Relaxed structures from a DFT study of a free-standing 1.14 nm thick (110) film of WSi2 (I4/mmm); 5 atomic layers

They can include metastable forms, forms that only their symmetry keeps from distorting, and reference structures, such as a clean host or a free molecule. Many lattices were held, and may come from another functional.

A film (10 Si and 5 W atoms), relaxed in PBEsol:
15
Lattice="4.5148 0 0 2.227 3.9273 0 0 0 24.1" pbc="T T F"
Si 2.283 1.33 7.475
Si 4.459 2.598 7.475
W 0 0 7.625
Si 1.117 0.651 9.762
W 3.371 1.964 9.812
Si 5.625 3.277 9.762
W 0 0 12.05
Si 2.243 1.307 12.05
Si 4.499 2.621 12.05
Si 1.117 0.651 14.338
W 3.371 1.964 14.288
Si 5.625 3.277 14.338
W 0 0 16.475
Si 2.283 1.33 16.625
Si 4.459 2.598 16.625

A film (10 Si and 5 W atoms), relaxed in r2SCAN:
15
Lattice="4.5148 0 0 2.227 3.9273 0 0 0 24.1" pbc="T T F"
Si 2.282 1.329 7.474
Si 4.46 2.598 7.474
W 0 0 7.62
Si 1.115 0.65 9.76
W 3.371 1.964 9.807
Si 5.627 3.278 9.76
W 0 0 12.05
Si 2.246 1.308 12.05
Si 4.496 2.619 12.05
Si 1.115 0.65 14.34
W 3.371 1.964 14.293
Si 5.627 3.278 14.34
W 0 0 16.48
Si 2.282 1.329 16.626
Si 4.46 2.598 16.626
